Relaxed structures: Pnma BaI2(101) on Ia-3 In2O3(110)

2 cells of BaI2(101) on 2 of In2O3(110), with [010] along [001]; the film is strained by +3.2% and −4.0% in the plane and +0.7% along its normal. The learned potential PET-MAD placed the film on the substrate, for up to three pairs of terminations. DFT then relaxed up to 6 Å on each side of the interface, with the rest of the substrate held and the rest of the film rigid, and the same atoms of each slab alone.

The strained slab of Pnma BaI2(101) alone (24 Ba and 48 I atoms), relaxed in r2SCAN+rVV10:
72
Lattice="5.8603 8.2877 0 -11.7205 8.2877 0 0 0 35.84" pbc="T T F"
I -4.709 11.697 6.784
I -0.861 8.939 8.483
I -9.989 9.215 9.078
Ba -6.707 10.25 9.108
Ba -4.019 14.065 9.105
I -7.381 13.582 9.376
I -6.161 6.493 9.804
I 0.194 5.001 10.33
I 3.206 9.285 10.331
Ba -2.519 7.129 10.749
I -3.688 10.979 10.723
Ba 0.277 11.117 10.747
Ba 0.014 2.118 12.257
Ba 2.79 6.375 12.285
I -7.794 10.687 12.452
I -4.792 14.935 12.451
I -3.163 4.361 12.93
I -0.253 8.521 13.032
I -4.372 8.252 13.439
I -1.359 12.511 13.449
Ba -7.619 7.53 14.124
Ba -4.689 11.674 14.124
I 0.584 4.826 14.481
I 3.514 8.97 14.481
I -10.245 9.384 15.471
I -7.315 13.528 15.471
Ba -2.046 6.681 15.828
Ba 0.885 10.825 15.828
I -5.369 5.931 16.45
I -2.439 10.075 16.45
I -6.546 9.876 17.07
I -3.616 14.02 17.07
I -1.902 3.479 17.45
I 1.028 7.623 17.45
Ba 2.09 3.769 17.549
Ba 5.02 7.913 17.549
Ba -6.961 7.055 19.291
Ba -4.031 11.199 19.291
I -2.971 7.345 19.388
I -0.04 11.489 19.388
I -10.048 9.238 19.772
I -7.118 13.382 19.772
I 0.498 4.892 20.388
I 3.428 9.036 20.388
Ba -2.827 4.141 21.012
Ba 0.103 8.285 21.012
I -6.344 9.725 21.368
I -3.414 13.869 21.368
I -5.453 5.996 22.358
I -2.523 10.14 22.358
Ba -8.974 11.58 22.715
Ba -6.044 15.724 22.715
I -0.564 2.533 23.25
I 2.366 6.677 23.25
I -1.689 6.434 23.996
I 1.241 10.578 23.996
I -8.777 8.339 24.374
I -5.847 12.483 24.374
Ba -4.817 8.652 24.627
Ba -1.886 12.796 24.627
Ba -2.122 3.624 26.101
I 1.705 4.038 26.067
Ba 0.809 7.768 26.101
I 4.635 8.181 26.067
I -5.035 5.698 26.571
I -2.105 9.841 26.571
Ba -9.949 9.168 27.55
Ba -7.019 13.312 27.55
I -6.57 9.887 27.725
I -3.64 14.031 27.725
I -0.753 2.684 29.059
I 2.177 6.827 29.059
